Relaxed structures: P6/mmm LaGa2(10-11) on P63/mmc Mg(10-10)

4 cells of LaGa2(10-11) on 6 of Mg(10-10), with [2-1-1-3] along [1-210]; the film is strained by +1.8% and −2.4% in the plane and +0.4% along its normal. The learned potential PET-MAD placed the film on the substrate, for up to three pairs of terminations. DFT then relaxed up to 6 Å on each side of the interface, with the rest of the substrate held and the rest of the film rigid, and the same atoms of each slab alone.

The interface (40 Ga, 20 La and 60 Mg atoms), relaxed in r2SCAN+rVV10:
120
Lattice="6.2835 0 0 0 15.7095 0 0 0 40.32" pbc="T T F"
Mg 3.138 3.925 7.317
Mg 6.28 3.925 7.317
Mg 3.138 9.161 7.317
Mg 6.28 9.161 7.317
Mg 3.138 14.398 7.317
Mg 6.28 14.398 7.317
Mg 1.567 1.307 8.081
Mg 4.709 1.307 8.081
Mg 1.567 6.543 8.081
Mg 4.709 6.543 8.081
Mg 1.567 11.78 8.081
Mg 4.709 11.78 8.081
Mg 1.568 3.927 10.007
Mg 4.71 3.927 10.007
Mg 1.568 9.163 10.007
Mg 4.71 9.163 10.007
Mg 1.568 14.399 10.007
Mg 4.71 14.399 10.007
Mg 3.14 1.31 10.859
Mg 6.282 1.31 10.859
Mg 3.14 6.546 10.859
Mg 6.282 6.546 10.859
Mg 3.14 11.783 10.859
Mg 6.282 11.783 10.859
Mg 0 3.927 12.713
Mg 3.142 3.927 12.713
Mg 0 9.164 12.713
Mg 3.142 9.164 12.713
Mg 0 14.4 12.713
Mg 3.142 14.4 12.713
Mg 1.571 1.309 13.62
Mg 4.713 1.309 13.62
Mg 1.571 6.546 13.62
Mg 4.713 6.546 13.62
Mg 1.571 11.782 13.62
Mg 4.713 11.782 13.62
Mg 4.662 3.943 15.412
Mg 1.484 3.911 15.454
Mg 1.632 14.409 15.507
Mg 4.782 14.398 15.524
Mg 1.555 9.166 15.591
Mg 4.713 9.173 15.562
Mg 3.196 1.307 16.286
Mg 3.043 6.581 16.331
Mg 6.251 1.316 16.361
Mg 6.179 6.526 16.382
Mg 0.073 11.782 16.371
Mg 3.214 11.792 16.353
Mg 3.05 3.934 17.975
Mg 3.283 14.52 18.316
Mg 6.105 3.867 18.424
Mg 6.246 9.213 18.438
Mg 0.203 14.448 18.384
Mg 3.116 9.092 18.573
Mg 1.669 1.498 18.827
Mg 4.424 6.298 19.045
Mg 1.275 6.465 19.041
Mg 1.836 11.888 18.992
Mg 4.811 11.925 18.976
Mg 4.777 1.251 19.287
Ga 5.108 14.445 20.831
Ga 0.481 2.635 21.017
Ga 3.598 10.532 21.002
La 3.5 3.777 21.396
Ga 2.461 6.575 21.372
Ga 0.345 5.071 21.637
La 5.202 7.933 21.638
La 1.864 15.525 21.552
La 0.294 11.688 21.74
Ga 1.942 8.925 21.882
Ga 3.472 12.826 21.85
Ga 5.121 0.993 22.033
Ga 5.227 5.48 23.796
Ga 3.563 1.569 23.854
Ga 0.543 9.398 23.947
Ga 2.049 13.332 23.877
La 0.469 2.688 24.263
La 3.665 10.558 24.322
La 5.183 14.448 24.279
La 2.068 6.619 24.386
Ga 3.666 3.818 24.789
Ga 5.212 7.724 24.812
Ga 0.508 11.674 24.845
Ga 2.036 15.599 24.791
Ga 0.605 0.395 26.721
Ga 2.176 4.322 26.721
Ga 3.747 8.25 26.721
Ga 5.318 12.177 26.721
La 3.765 1.517 27.201
La 5.336 5.444 27.201
La 0.623 9.371 27.201
La 2.194 13.299 27.201
Ga 0.642 2.641 27.683
Ga 2.213 6.568 27.683
Ga 3.784 10.495 27.683
Ga 5.354 14.423 27.683
Ga 5.419 3.18 29.591
Ga 0.706 7.107 29.591
Ga 2.277 11.034 29.591
Ga 3.848 14.962 29.591
La 0.726 0.359 29.944
La 2.296 4.286 29.944
La 3.867 8.213 29.944
La 5.438 12.141 29.944
Ga 3.891 1.498 30.595
Ga 5.462 5.425 30.595
Ga 0.75 9.352 30.595
Ga 2.32 13.28 30.595
Ga 2.202 2.058 32.428
Ga 3.773 5.985 32.428
Ga 5.344 9.912 32.428
Ga 0.631 13.84 32.428
La 5.386 3.214 32.862
La 0.674 7.141 32.862
La 2.245 11.069 32.862
La 3.816 14.996 32.862
Ga 0.403 0.478 33.117
Ga 1.973 4.405 33.117
Ga 3.544 8.333 33.117
Ga 5.115 12.26 33.117

The strained slab of P6/mmm LaGa2(10-11) alone (40 Ga and 20 La atoms), relaxed in r2SCAN+rVV10:
60
Lattice="6.2835 0 0 0 15.7095 0 0 0 25.6" pbc="T T F"
Ga 0.612 2.684 6.803
Ga 2.183 6.612 6.803
Ga 3.754 10.539 6.803
Ga 5.324 14.466 6.803
La 3.514 3.852 7.069
La 5.085 7.78 7.069
La 0.372 11.707 7.069
La 1.943 15.634 7.069
Ga 5.163 1.079 7.604
Ga 0.45 5.007 7.604
Ga 2.021 8.934 7.604
Ga 3.592 12.861 7.604
Ga 3.477 1.635 9.393
Ga 5.048 5.562 9.393
Ga 0.335 9.49 9.393
Ga 1.906 13.417 9.393
La 0.407 2.748 9.99
La 1.978 6.676 9.99
La 3.548 10.603 9.99
La 5.119 14.53 9.99
Ga 3.639 3.837 10.457
Ga 5.21 7.764 10.457
Ga 0.497 11.692 10.457
Ga 2.068 15.619 10.457
Ga 0.543 0.445 12.33
Ga 2.114 4.372 12.33
Ga 3.684 8.3 12.33
Ga 5.255 12.227 12.33
La 3.702 1.566 12.81
La 5.273 5.494 12.81
La 0.561 9.421 12.81
La 2.131 13.349 12.81
Ga 0.579 2.691 13.293
Ga 2.15 6.618 13.293
Ga 3.721 10.545 13.293
Ga 5.292 14.473 13.293
Ga 5.356 3.229 15.201
Ga 0.644 7.157 15.201
Ga 2.215 11.084 15.201
Ga 3.785 15.012 15.201
La 0.663 0.408 15.554
La 2.234 4.336 15.554
La 3.805 8.263 15.554
La 5.375 12.191 15.554
Ga 3.829 1.548 16.204
Ga 5.4 5.475 16.204
Ga 0.687 9.402 16.204
Ga 2.258 13.33 16.204
Ga 2.139 2.107 18.038
Ga 3.71 6.035 18.038
Ga 5.281 9.962 18.038
Ga 0.569 13.889 18.038
La 5.324 3.264 18.472
La 0.611 7.191 18.472
La 2.182 11.119 18.472
La 3.753 15.046 18.472
Ga 0.34 0.528 18.727
Ga 1.911 4.455 18.727
Ga 3.482 8.383 18.727
Ga 5.053 12.31 18.727
